Relaxed structures from a DFT study of these cases:
- an O vacancy near the interface of amorphous Al2O3 on amorphous InGaZn4O7
- an O vacancy with 2 N in place of 2 O beside it near the interface of amorphous Al2O3 on amorphous InGaZn4O7

They can include metastable forms and reference structures, such as a clean host or a free molecule. Learned potentials proposed many of the starting structures, and made any amorphous part.

A periodic cell (Al52Ga11In11N2O152Zn44, charge +3, net moment 1 μB), relaxed in r2SCAN:
272
Lattice="11 0 0 0 11 0 0 0 25.5228" pbc="T T T"
Al 3.619 1.337 0.04
Zn 3.536 4.356 0.058
Zn 0.554 1.312 0.228
O 5.503 3.892 0.19
O 8.551 7.725 0.178
Al 10.687 4.544 0.362
Zn 2.233 6.981 0.422
Zn 5.086 8.633 0.412
Ga 6.636 0.48 0.526
Zn 10.503 7.873 0.452
O 6.988 9.708 0.597
In 7.557 5.8 0.695
O 3.203 8.836 0.797
Zn 8.609 2.307 1.413
O 2.985 5.575 1.436
O 6.017 7.184 1.442
O 3.921 1.889 1.695
O 10.414 1.554 1.838
O 6.859 1.368 2.121
O 7.746 3.973 2.086
O 0.882 7.588 2.08
In 7.743 8.439 2.14
O 10.848 4.448 2.155
In 5.687 3.181 2.276
Zn 4.458 6.501 2.368
Zn 1.346 5.678 2.575
O 8.714 6.597 2.579
Zn 2.36 8.898 2.638
Zn 10.712 10.889 2.793
O 9.54 9.357 2.968
O 1.672 10.685 3.035
Ga 3.051 0.955 3.054
Zn 0.333 2.761 3.178
O 4.889 4.87 3.322
Zn 10.487 7.671 3.499
In 8.947 4.808 3.639
O 3.81 7.902 3.602
O 6.961 9.572 3.679
Zn 6.337 0.58 3.819
O 2.155 2.422 3.841
O 4.417 10.964 3.785
O 5.413 2.477 4.425
O 1.956 5.466 4.438
Zn 5.23 8.996 4.429
In 3.442 3.858 4.64
Ga 8.672 10.017 4.614
O 10.205 3.371 4.729
O 10.312 0.17 4.798
Zn 5.752 5.788 4.81
O 0.963 8.395 4.796
O 9.955 6.334 5.047
Zn 2.63 7.294 5.048
Zn 1.091 10.353 5.163
O 7.686 0.456 5.335
O 7.566 5.018 5.272
Zn 4.379 0.653 5.636
O 6.379 7.407 5.563
In 0.379 4.862 5.735
Zn 9.433 1.609 5.857
Ga 8.153 6.88 5.904
O 8.937 8.671 5.854
O 2.514 0.33 6.129
O 4.658 4.689 6.076
In 6.456 3.28 6.158
O 5.028 9.81 6.212
In 10.811 8.012 6.542
O 1.835 3.644 6.675
Zn 1.516 1.732 6.837
O 3.319 7.746 6.786
Zn 6.669 10.795 6.878
O 5.466 1.486 7.082
O 8.201 2.472 7.13
Zn 5.404 8.162 7.203
Zn 2.97 9.666 7.3
O 0.592 6.222 7.418
O 0.881 9.54 7.397
O 10.754 1.558 7.543
O 8.697 6.857 7.739
Zn 4.685 5.158 7.935
O 6.238 4.053 8.224
Zn 2.376 6.872 8.167
O 6.793 9.602 8.394
Zn 4.221 1.242 8.539
Zn 9.69 2.882 8.467
Ga 1.961 3.886 8.521
O 5.593 6.787 8.536
Zn 0.113 10.892 8.503
Zn 6.942 2.306 8.706
Zn 7.29 5.654 8.762
Zn 10.242 5.762 8.856
O 3.861 10.367 8.921
O 2.634 2.236 8.973
O 3.116 5.192 9.093
O 8.809 4.494 9.248
In 8.363 8.469 9.158
O 0.414 4.075 9.467
O 9.547 10.164 9.58
O 2.353 7.804 9.804
O 5.678 1.419 9.946
Zn 5.689 10.24 9.974
O 8.573 2.062 10.081
O 1.171 0.061 10.177
O 10.323 7.174 10.209
Zn 5.561 7.33 10.381
O 7.53 7.051 10.46
Ga 8.509 0.336 10.67
In 2.846 9.69 10.669
Ga 8.409 3.769 10.929
Ga 0.994 7.34 10.885
In 2.113 1.782 10.959
Zn 3.514 5.244 11.034
O 4.753 8.902 11.181
Zn 10.811 10.056 11.189
O 7.196 10.271 11.245
Ga 5.426 2.497 11.386
O 6.647 3.893 11.401
Zn 0.366 4.437 11.405
O 3.757 3.342 11.657
Zn 8.95 6.912 11.814
O 3.323 0.401 11.927
O 9.544 4.92 11.857
O 1.088 8.853 11.93
O 1.67 5.877 11.957
O 4.925 6.19 11.957
O 9.649 0.274 12.152
O 0.638 2.65 12.189
Zn 6.41 5.284 12.785
Zn 4.78 7.972 12.9
O 9.283 8.506 12.858
Ga 10.123 1.787 13.002
Zn 7.738 9.645 12.991
O 5.636 1.572 13.06
O 8.547 2.756 13.174
Al 4.049 0.751 13.472
Zn 10.998 8.783 13.598
Zn 4.043 3.716 13.696
Al 2.011 6.481 13.653
O 3.012 7.913 13.672
Zn 9.273 4.658 13.793
O 7.924 6.061 13.774
Ga 7.03 2.253 14.141
O 6.317 8.399 14.071
Zn 1.4 2.725 14.202
O 3.188 2.049 14.278
O 6.096 3.944 14.325
O 0.504 6.983 14.423
O 4.199 10.238 14.418
O 10.957 1.419 14.549
O 10.943 4.148 14.522
N 3.082 5.239 14.504
O 7.158 10.773 14.562
O 1.192 9.894 14.681
Al 2.792 9.167 14.875
Al 7.387 7.266 14.99
Al 5.766 9.823 15.232
Al 0.222 0.059 15.567
N 3.316 5.443 15.831
O 7.771 1.91 15.877
Al 10.638 7.04 15.908
O 8.934 7.724 15.939
O 9.595 10.386 15.897
Al 8.034 0.195 16.022
Al 6.136 4.55 16.022
O 6.31 6.327 16.074
Al 10.976 3.971 16.239
O 1.608 3.16 16.391
O 4.885 3.237 16.482
O 3.025 8.525 16.47
O 5.434 0.14 16.619
O 6.42 8.842 16.629
Al 3.236 3.819 16.682
O 10.335 5.572 16.794
O 7.658 4.257 16.89
O 0.205 8.335 16.996
O 0.778 0.474 17.108
Al 9.565 9.057 17.057
O 9.981 3.057 17.298
Al 5.052 1.679 17.382
Al 8.131 2.618 17.54
Al 3.347 6.304 17.516
Al 1.546 1.861 17.674
Al 8.781 5.358 17.703
Al 6.297 7.36 17.715
Al 1.839 8.698 17.754
O 7.778 10.863 17.763
O 3.314 1.535 17.932
Al 6.127 10.144 17.998
O 3.05 4.616 18.199
O 6.405 2.381 18.335
O 4.934 6.398 18.354
O 7.742 6.575 18.441
O 2.269 7.183 18.549
O 9.492 9.426 18.757
O 2.219 10.029 18.835
O 8.931 1.845 19.012
O 5.805 8.719 19.002
O 1.124 2.825 19.072
Al 10.265 3.066 19.203
O 9.156 4.547 19.24
Al 8.997 0.116 19.302
O 5.158 0.2 19.281
Al 3.363 0.303 19.284
Al 5.859 3.089 19.832
Al 2.514 4.087 19.819
O 6.46 4.721 20.091
O 1.054 5.287 20.078
Al 5.144 5.901 20.074
Al 9.993 8.49 20.129
O 4.049 3.024 20.19
Al 8.112 5.625 20.236
O 0.71 8.391 20.168
O 10.704 0.243 20.308
Al 1.935 6.952 20.324
O 9.215 7.022 20.469
Al 1.197 10.118 20.462
Al 4.989 8.6 20.58
O 7.785 10.772 20.577
O 3.54 5.538 20.654
O 2.494 0.367 20.814
Al 6.154 0.317 20.918
O 10.483 3.028 21.02
O 3.265 8.292 20.951
O 6.04 2.049 21.232
O 5.838 7.128 21.156
Al 0.468 4.415 21.469
O 5.277 9.958 21.628
Al 10.748 1.416 21.719
O 9.547 9.175 21.697
Al 4.397 2.563 21.924
O 2.13 3.789 21.932
O 8.364 5.542 22.072
O 1.798 6.624 22.142
Al 9.009 7.287 22.235
Al 8.415 10.448 22.277
O 0.968 10.042 22.389
Al 3.268 5.322 22.524
Al 2.373 0.289 22.611
O 9.23 1.101 22.552
O 4.012 1.089 22.781
O 4.715 4.069 22.828
Al 2.941 8.045 22.752
O 1.105 1.608 22.924
O 6.834 0.27 22.992
O 10.746 4.814 23.023
O 7.602 7.959 22.993
O 4.198 6.812 23.136
Al 5.959 7.207 23.101
O 10.425 7.471 23.304
O 7.529 3.361 23.42
Al 8.924 4.565 23.398
Al 10.621 9.289 23.416
Al 5.068 10.511 23.407
O 3.263 9.806 23.488
Al 7.881 1.638 23.563
Al 0.812 6.338 23.695
Al 1.648 3.235 23.758
O 8.966 9.923 23.94
Al 6.03 4.216 24.037
O 2.26 5.037 24.057
O 5.735 8.841 24.11
O 6.54 5.876 24.214
O 1.938 7.829 24.246
Al 7.69 8.869 24.581
O 3.057 2.714 24.702
Al 2.121 9.548 25.025
O 5.043 0.384 25.099
O 0.416 3.134 25.11
O 0.302 9.509 25.117
O 9.06 4.69 25.175
O 8.002 1.452 25.285
O 2.173 0.312 25.472
O 0.345 6.114 25.453

A periodic cell (Al52Ga11In11N2O152Zn44, charge +3, net moment 1 μB), relaxed in r2SCAN:
272
Lattice="11 0 0 0 11 0 0 0 25.5228" pbc="T T T"
Al 3.65 1.345 0.029
Zn 3.58 4.395 0.084
Zn 0.587 1.335 0.225
O 5.549 3.937 0.181
O 8.553 7.711 0.168
Al 10.695 4.568 0.368
Zn 2.233 6.978 0.402
Zn 5.093 8.641 0.383
Ga 6.66 0.481 0.533
Zn 10.502 7.88 0.486
O 7 9.705 0.591
In 7.547 5.787 0.679
O 3.209 8.835 0.789
Zn 8.627 2.313 1.435
O 6.01 7.186 1.423
O 2.987 5.6 1.451
O 3.949 1.887 1.689
O 10.438 1.566 1.831
O 6.873 1.364 2.131
O 7.766 3.978 2.088
O 0.877 7.596 2.107
In 7.737 8.428 2.134
O 10.855 4.467 2.161
In 5.713 3.193 2.276
Zn 4.461 6.526 2.381
Zn 1.354 5.694 2.599
O 8.709 6.598 2.582
Zn 2.372 8.894 2.626
Zn 10.687 10.887 2.751
Ga 3.055 0.97 3.034
O 9.538 9.351 2.955
O 1.669 10.692 3.004
Zn 0.338 2.774 3.185
O 4.898 4.886 3.315
Zn 10.492 7.681 3.537
In 8.957 4.82 3.65
O 3.796 7.908 3.627
O 6.951 9.572 3.665
Zn 6.308 0.602 3.835
O 2.165 2.426 3.835
O 4.391 10.982 3.81
O 5.446 2.505 4.392
Zn 5.246 8.976 4.439
O 1.964 5.468 4.46
In 3.456 3.862 4.632
Ga 8.658 10.013 4.6
O 10.208 3.37 4.735
O 10.297 0.17 4.773
Zn 5.76 5.788 4.815
O 0.961 8.413 4.853
Zn 1.094 10.373 5.049
O 9.972 6.332 5.06
Zn 2.63 7.299 5.096
O 7.672 0.447 5.328
O 7.576 5.029 5.282
O 6.373 7.409 5.579
Zn 4.288 0.584 5.67
In 0.389 4.853 5.76
O 8.944 8.667 5.834
Zn 9.424 1.596 5.851
Ga 8.152 6.883 5.914
O 4.661 4.689 6.077
O 2.422 0.255 6.173
In 6.444 3.274 6.152
O 4.994 9.786 6.207
In 10.796 7.996 6.592
O 1.819 3.615 6.705
Zn 1.511 1.707 6.928
O 3.304 7.7 6.856
Zn 6.626 10.811 6.852
O 5.394 1.484 7.048
O 8.171 2.439 7.121
Zn 5.373 8.16 7.225
Zn 2.894 9.613 7.352
O 0.6 6.191 7.453
O 10.719 1.507 7.564
O 0.892 9.354 7.648
O 8.721 6.883 7.749
Zn 4.704 5.181 7.935
O 6.26 4.063 8.209
Zn 2.335 6.888 8.275
O 6.717 9.62 8.365
Zn 4.196 1.211 8.541
Zn 9.658 2.85 8.452
Ga 1.975 3.883 8.548
Zn 0.097 10.845 8.526
O 5.632 6.792 8.56
Zn 6.92 2.312 8.711
Zn 7.328 5.644 8.768
O 2.583 2.181 8.947
Zn 10.314 5.744 8.938
O 3.815 10.338 8.947
O 3.158 5.155 9.108
In 8.264 8.489 9.123
O 8.856 4.481 9.241
O 0.481 4.07 9.569
O 9.502 10.123 9.553
O 5.642 1.432 9.926
O 2.501 7.614 10.019
Zn 5.639 10.248 9.977
O 8.55 2.053 10.061
O 1.116 10.99 10.212
O 10.469 7.079 10.333
Zn 5.575 7.324 10.413
O 7.564 7.043 10.46
Ga 8.514 0.329 10.653
In 2.817 9.652 10.712
In 2.041 1.731 10.93
Ga 8.433 3.752 10.929
Zn 3.509 5.295 11.056
Ga 1.096 7.256 11.1
O 4.759 8.903 11.213
Zn 10.714 9.884 11.172
O 7.18 10.268 11.182
Ga 5.413 2.508 11.375
O 6.664 3.885 11.381
Zn 0.408 4.448 11.503
O 3.757 3.372 11.662
Zn 9.006 6.898 11.8
O 3.303 0.414 11.916
O 9.552 4.893 11.871
O 4.957 6.171 11.99
O 1.124 8.863 11.983
O 9.668 0.276 12.105
O 0.65 2.631 12.208
O 1.709 5.813 12.255
O 9.331 8.601 12.681
Zn 6.455 5.253 12.794
Zn 4.718 7.93 12.908
Zn 7.679 9.568 12.904
O 5.627 1.554 13.023
Ga 10.132 1.759 12.986
O 8.571 2.748 13.174
Al 4.03 0.767 13.46
Zn 4.03 3.769 13.621
Zn 10.961 8.901 13.626
O 2.98 7.879 13.729
Zn 9.306 4.658 13.808
O 7.958 6.081 13.773
Al 1.887 6.519 13.965
O 6.315 8.385 14.007
Ga 7.037 2.217 14.105
Zn 1.404 2.715 14.194
O 3.207 2.08 14.286
O 6.146 3.882 14.302
O 4.161 10.239 14.407
O 7.118 10.759 14.443
O 0.046 4.258 14.501
O 0.316 7.132 14.472
O 10.946 1.47 14.562
O 1.235 9.966 14.678
Al 2.779 9.169 14.905
Al 7.316 7.243 14.981
N 3.665 4.915 15.153
Al 5.736 9.822 15.162
N 2.756 5.889 15.515
Al 0.239 0.097 15.562
O 9.645 10.374 15.723
Al 8.082 0.148 15.832
O 7.826 1.853 15.852
Al 6.079 4.483 15.985
O 6.276 6.256 16.044
Al 10.446 7.19 15.962
O 8.752 7.838 15.983
Al 0.032 4.081 16.226
O 1.617 3.148 16.348
Al 3.306 3.734 16.52
O 2.885 8.468 16.51
O 6.057 8.721 16.545
O 5.476 0.145 16.566
O 4.962 3.141 16.593
O 10.256 5.649 16.758
O 7.619 4.209 16.866
O 0.727 0.496 17.133
O 0.027 8.441 17.064
Al 9.339 9.262 17.125
O 9.998 3.177 17.273
Al 3.206 6.447 17.381
O 7.827 10.392 17.418
Al 5.098 1.595 17.477
Al 8.178 2.597 17.481
Al 1.559 1.869 17.635
Al 8.736 5.309 17.678
Al 6.232 7.295 17.655
Al 1.672 8.716 17.788
O 3.302 1.483 17.916
Al 6.098 10.025 17.861
O 3.023 4.686 17.956
O 4.81 6.458 18.292
O 6.517 2.283 18.393
O 7.681 6.53 18.414
O 2.137 7.181 18.538
O 9.06 1.754 18.876
O 9.598 9.572 18.856
O 2.161 10.022 18.86
O 1.159 2.873 19.012
O 5.873 8.703 19.007
O 5.156 0.185 19.169
Al 10.298 3.101 19.168
O 9.119 4.527 19.242
Al 3.338 0.269 19.261
Al 9.245 0.172 19.542
Al 2.531 4.151 19.605
Al 5.867 3.11 19.798
O 6.425 4.749 20.046
Al 5.11 5.936 20.001
O 4.037 3.081 20.087
O 1.073 5.254 20.058
Al 10.013 8.501 20.142
Al 8.081 5.649 20.204
O 0.722 8.379 20.243
Al 1.95 6.939 20.319
O 10.826 0.303 20.434
O 9.164 7.068 20.432
Al 1.259 10.088 20.541
O 3.509 5.558 20.577
Al 5.027 8.616 20.567
O 7.839 10.874 20.591
O 2.566 0.342 20.843
Al 6.164 0.344 20.788
O 3.29 8.316 20.936
O 10.528 3.022 20.995
O 5.836 7.122 21.128
O 5.969 2.044 21.188
Al 0.551 4.379 21.471
O 5.326 10.009 21.579
O 9.562 9.223 21.697
Al 10.795 1.47 21.811
Al 4.315 2.602 21.866
O 2.196 3.762 22.002
O 8.386 5.548 22.044
O 1.823 6.607 22.13
Al 9.012 7.288 22.214
Al 8.412 10.469 22.317
O 1.022 10.027 22.443
Al 3.284 5.327 22.51
Al 2.416 0.3 22.65
O 9.26 1.127 22.594
Al 2.966 8.06 22.739
O 4.02 1.139 22.806
O 4.731 4.09 22.783
O 6.867 0.284 23.04
O 1.145 1.619 22.981
O 10.779 4.805 23.002
O 7.614 7.98 22.964
O 4.215 6.82 23.108
Al 5.974 7.213 23.075
O 10.438 7.47 23.268
O 7.545 3.374 23.4
Al 8.947 4.577 23.378
Al 10.636 9.284 23.43
Al 5.114 10.551 23.385
O 3.319 9.813 23.482
Al 7.896 1.659 23.591
Al 0.826 6.346 23.682
Al 1.696 3.271 23.802
Al 6.039 4.228 24
O 8.987 9.918 23.958
O 2.291 5.076 24.079
O 5.756 8.849 24.087
O 6.558 5.886 24.178
O 1.954 7.844 24.223
Al 7.698 8.864 24.577
O 3.097 2.753 24.744
Al 2.138 9.551 25.012
O 5.071 0.39 25.1
O 0.447 3.164 25.13
O 0.318 9.498 25.135
O 9.076 4.702 25.157
O 8.023 1.473 25.308
O 2.197 0.324 25.435
O 0.35 6.138 25.444

A periodic cell (Al52Ga11In11N2O152Zn44), relaxed in r2SCAN:
272
Lattice="11 0 0 0 11 0 0 0 25.5228" pbc="T T T"
O 2.173 0.321 0.008
Al 3.619 1.349 0.064
Zn 3.558 4.405 0.054
Zn 0.561 1.343 0.23
O 5.527 3.925 0.179
O 8.535 7.721 0.168
Al 10.684 4.575 0.36
Zn 2.207 6.982 0.417
Zn 10.495 7.894 0.442
Zn 5.075 8.625 0.394
Ga 6.649 0.501 0.523
O 7.001 9.728 0.589
In 7.533 5.791 0.656
O 3.196 8.838 0.809
Zn 8.609 2.337 1.437
O 6.003 7.176 1.443
O 2.97 5.595 1.459
O 3.943 1.888 1.717
O 10.414 1.583 1.844
O 6.854 1.395 2.127
O 7.741 4.012 2.089
O 0.863 7.595 2.074
In 7.738 8.441 2.123
O 10.839 4.481 2.151
In 5.669 3.206 2.295
Zn 4.439 6.517 2.397
Zn 1.34 5.703 2.629
O 8.75 6.639 2.612
Zn 2.329 8.893 2.663
Zn 10.716 10.912 2.799
O 9.521 9.393 2.926
O 1.66 10.69 3.048
Ga 3.03 0.965 3.068
Zn 0.326 2.795 3.191
O 4.852 4.876 3.351
Zn 10.458 7.693 3.527
O 3.765 7.892 3.646
O 6.923 9.569 3.645
In 8.958 4.84 3.662
Zn 6.296 0.584 3.81
O 2.153 2.462 3.802
O 4.395 10.979 3.796
O 5.387 2.49 4.449
Zn 5.209 8.993 4.442
O 1.917 5.453 4.499
Ga 8.638 10.036 4.577
O 10.203 3.387 4.734
In 3.406 3.859 4.705
O 10.263 0.187 4.774
O 0.9 8.349 4.801
Zn 5.682 5.818 4.854
O 9.953 6.291 5.113
Zn 2.572 7.302 5.121
O 7.518 5.063 5.239
Zn 1.022 10.34 5.242
O 7.627 0.445 5.316
O 6.318 7.441 5.585
Zn 4.332 0.693 5.657
O 8.925 8.656 5.755
Zn 9.428 1.615 5.851
In 0.359 4.849 5.851
Ga 8.103 6.9 5.895
O 2.482 0.409 6.122
O 4.628 4.703 6.128
In 6.445 3.312 6.159
O 4.954 9.821 6.196
In 10.731 7.977 6.63
O 1.796 3.64 6.794
O 3.271 7.695 6.874
Zn 6.59 10.845 6.858
O 5.399 1.517 7.147
Zn 1.516 1.693 7.094
O 8.18 2.49 7.058
O 0.891 9.577 7.191
Zn 5.329 8.207 7.258
Zn 2.93 9.675 7.281
O 10.678 1.47 7.577
O 0.565 6.239 7.569
O 8.674 6.935 7.699
Zn 4.711 5.16 8.025
O 6.297 4.086 8.203
Zn 2.389 6.845 8.332
O 6.678 9.701 8.388
Zn 9.618 2.812 8.472
Zn 0.009 10.746 8.467
Zn 4.114 1.141 8.632
O 5.642 6.821 8.562
Zn 6.794 2.247 8.676
Ga 1.99 3.854 8.67
Zn 7.366 5.704 8.707
O 3.876 10.242 8.886
O 2.506 2.12 9.02
Zn 10.426 5.731 9.121
In 8.208 8.572 9.095
O 8.89 4.558 9.201
O 3.182 5.129 9.211
O 9.962 9.437 9.411
O 0.458 3.984 9.63
O 8.347 2.044 9.922
O 5.557 1.388 9.99
O 2.378 7.636 10.032
O 1.223 10.808 9.983
Zn 5.78 10.348 10.102
Zn 5.632 7.35 10.421
O 7.644 7.103 10.454
In 2.87 9.625 10.665
Ga 8.316 3.743 10.755
O 10.586 6.469 10.945
In 1.639 1.554 10.968
O 4.864 8.978 11.228
Zn 10.679 9.969 11.175
O 7.449 10.355 11.217
Ga 8.482 0.826 11.322
O 6.589 3.915 11.271
Zn 3.543 5.174 11.275
Ga 5.39 2.492 11.44
Ga 1.199 7.241 11.359
O 10.312 0.911 11.542
Zn 0.368 4.544 11.606
O 3.163 0.371 11.901
O 3.839 3.36 11.876
O 5.011 6.266 11.941
Zn 8.975 7.245 11.909
O 1.169 8.929 12.029
O 9.531 3.958 12.059
O 0.987 2.85 12.421
O 1.917 5.766 12.368
O 9.446 9.016 12.657
Zn 6.377 5.239 12.76
O 5.571 1.487 13.026
O 8.296 1.716 12.985
Zn 4.82 7.971 12.954
Ga 10.141 2.232 13.061
Zn 7.666 9.72 13.051
Al 4.049 0.58 13.389
O 8.032 6.398 13.453
Zn 0.062 8.843 13.697
Zn 8.886 4.724 13.844
O 3.122 7.78 13.847
Zn 4.125 3.367 13.885
O 7.034 4.008 14.149
Al 2.062 6.421 14.092
O 6.41 8.462 14.054
Zn 1.546 2.23 14.206
O 0.325 6.997 14.232
O 10.995 1.109 14.282
Ga 6.985 2.015 14.338
O 10.324 3.695 14.442
O 4.27 10.083 14.352
O 3.274 1.679 14.475
O 7.146 10.793 14.7
Al 7.508 7.308 14.934
O 1.315 9.778 14.9
Al 2.913 9.084 14.992
N 4.322 4.76 15.134
Al 5.784 9.789 15.298
Al 0.277 0.027 15.578
O 5.668 2.552 15.665
Al 6.13 4.463 15.698
O 8.19 1.806 15.891
N 1.99 6.056 15.924
O 8.895 7.749 15.937
O 6.528 6.281 15.97
Al 0.281 6.766 15.998
O 9.716 10.289 15.989
Al 8.187 0.114 16.091
O 1.517 3.234 16.09
Al 10.789 3.863 16.081
Al 2.848 4.465 16.131
O 10.218 5.495 16.604
O 3.198 8.457 16.621
O 6.384 8.785 16.65
O 5.278 10.956 16.665
O 7.571 4.191 16.907
O 0.859 0.657 17.027
Al 5.058 1.655 17.026
Al 9.672 8.858 17.018
O 0.323 8.213 17.068
O 9.993 3.034 17.331
Al 3.308 6.544 17.365
Al 1.706 2.041 17.47
Al 8.094 2.579 17.496
Al 8.729 5.312 17.597
Al 6.369 7.267 17.591
O 3.407 1.586 17.814
Al 1.889 8.711 17.829
O 7.708 10.85 17.794
O 3.147 4.676 17.865
Al 6.074 10.078 18.016
O 6.253 2.345 18.208
O 4.929 6.45 18.23
O 7.752 6.529 18.448
O 2.354 7.235 18.643
O 9.519 9.415 18.702
O 2.194 10.111 18.807
O 1.216 2.945 18.897
O 8.881 1.853 19.022
Al 10.284 3.066 19.122
O 5.869 8.673 19.053
Al 8.936 0.103 19.243
Al 3.359 0.402 19.204
O 9.212 4.575 19.192
O 5.103 0.091 19.345
Al 2.559 4.187 19.471
Al 5.77 3.089 19.701
O 6.437 4.711 20.014
Al 5.169 5.952 19.954
O 3.969 3.084 20.086
O 1.144 5.281 20.055
Al 8.135 5.633 20.146
Al 10.014 8.522 20.106
O 0.737 8.42 20.184
O 10.694 0.236 20.29
Al 2.002 6.967 20.35
O 9.229 7.052 20.441
Al 1.206 10.163 20.425
O 3.568 5.576 20.575
Al 5.018 8.634 20.587
O 7.767 10.797 20.584
O 2.488 0.432 20.78
Al 6.108 0.331 20.861
O 10.604 2.99 20.933
O 3.289 8.343 20.993
O 5.934 2.064 21.14
O 5.829 7.119 21.154
Al 0.598 4.351 21.425
Al 10.767 1.401 21.695
O 9.546 9.198 21.687
O 5.326 9.961 21.685
Al 4.284 2.621 21.836
O 2.216 3.759 22.041
O 8.382 5.543 22.026
O 1.837 6.617 22.144
Al 9.013 7.29 22.194
Al 8.407 10.48 22.259
O 0.974 10.076 22.375
Al 3.298 5.326 22.496
Al 2.379 0.318 22.581
O 9.249 1.126 22.551
O 3.994 1.14 22.771
O 4.727 4.08 22.799
Al 2.971 8.068 22.767
O 1.097 1.614 22.949
O 6.847 0.318 23.032
O 10.795 4.788 22.962
O 7.614 7.952 22.984
O 4.211 6.821 23.145
Al 5.97 7.203 23.06
Al 8.962 4.574 23.346
O 10.438 7.472 23.266
O 7.555 3.373 23.402
Al 10.621 9.3 23.378
Al 5.082 10.559 23.406
O 3.269 9.845 23.509
Al 7.91 1.658 23.575
Al 0.827 6.342 23.669
Al 1.666 3.259 23.781
O 8.963 9.931 23.925
Al 6.039 4.215 23.996
O 2.288 5.082 24.089
O 5.751 8.848 24.115
O 6.542 5.877 24.188
O 1.945 7.853 24.239
Al 7.683 8.876 24.561
O 3.051 2.737 24.759
Al 2.12 9.568 25.028
O 5.048 0.411 25.107
O 0.418 3.164 25.122
O 9.072 4.715 25.136
O 0.297 9.52 25.094
O 8.022 1.485 25.303
O 0.333 6.138 25.426
